Relaxed structures: MgZn2P2

In MgZn2P2, every P atom was replaced by As or Sb. Each began in the structure of MgZn2P2, and the atoms and the lattice relaxed within its symmetry.

MgZn2P2 (P-3m1), relaxed in PBEsol+D3(BJ) (VASP):
{"group": "P-3m1", "cell": {"a": 3.856, "c": 6.339}, "sites": [["Mg", "1a", 0, 0, 0], ["P", "2d", "1/3", "2/3", 0.7607], ["Zn", "2d", "1/3", "2/3", 0.3695]]}

MgZn2P2 (P-3m1), relaxed in r2SCAN50 (VASP):
{"group": "P-3m1", "cell": {"a": 3.923, "c": 6.446}, "sites": [["Mg", "1a", 0, 0, 0], ["P", "2d", "1/3", "2/3", 0.757], ["Zn", "2d", "1/3", "2/3", 0.3649]]}

MgZn2As2 (P-3m1), relaxed in PBEsol+D3(BJ) (VASP):
{"group": "P-3m1", "cell": {"a": 3.984, "c": 6.544}, "sites": [["As", "2d", "1/3", "2/3", 0.7657], ["Mg", "1a", 0, 0, 0], ["Zn", "2d", "1/3", "2/3", 0.3757]]}

MgZn2As2 (P-3m1), relaxed in r2SCAN50 (VASP):
{"group": "P-3m1", "cell": {"a": 4.039, "c": 6.629}, "sites": [["As", "2d", "1/3", "2/3", 0.7602], ["Mg", "1a", 0, 0, 0], ["Zn", "2d", "1/3", "2/3", 0.3691]]}

MgZn2As2 (P-3m1), relaxed in HSE06 (our DFT code):
{"group": "P-3m1", "cell": {"a": 4.076, "c": 6.696}, "sites": [["As", "2d", "1/3", "2/3", 0.7616], ["Mg", "1a", 0, 0, 0], ["Zn", "2d", "1/3", "2/3", 0.3713]]}

MgZn2Sb2 (P-3m1), relaxed in PBEsol+D3(BJ) (VASP):
{"group": "P-3m1", "cell": {"a": 4.239, "c": 7.049}, "sites": [["Mg", "1a", 0, 0, 0], ["Sb", "2d", "1/3", "2/3", 0.7681], ["Zn", "2d", "1/3", "2/3", 0.3846]]}

MgZn2Sb2 (P-3m1), relaxed in TM (VASP):
{"group": "P-3m1", "cell": {"a": 4.274, "c": 7.136}, "sites": [["Mg", "1a", 0, 0, 0], ["Sb", "2d", "1/3", "2/3", 0.7669], ["Zn", "2d", "1/3", "2/3", 0.3878]]}

MgZn2Sb2 (P-3m1), relaxed in HSE06 (our DFT code):
{"group": "P-3m1", "cell": {"a": 4.356, "c": 7.195}, "sites": [["Mg", "1a", 0, 0, 0], ["Sb", "2d", "1/3", "2/3", 0.7639], ["Zn", "2d", "1/3", "2/3", 0.378]]}

MgZn2As2 (P-3m1), held on the lattice of MgZn2P2, relaxed in PBEsol+D3(BJ) (VASP):
{"group": "P-3m1", "cell": {"a": 3.857, "c": 6.337}, "sites": [["As", "2d", "1/3", "2/3", 0.7716], ["Mg", "1a", 0, 0, 0], ["Zn", "2d", "1/3", "2/3", 0.3781]]}

MgZn2As2 (P-3m1), held on the lattice of MgZn2P2, relaxed in HSE06 (our DFT code):
{"group": "P-3m1", "cell": {"a": 3.944, "c": 6.489}, "sites": [["As", "2d", "1/3", "2/3", 0.7674], ["Mg", "1a", 0, 0, 0], ["Zn", "2d", "1/3", "2/3", 0.3742]]}
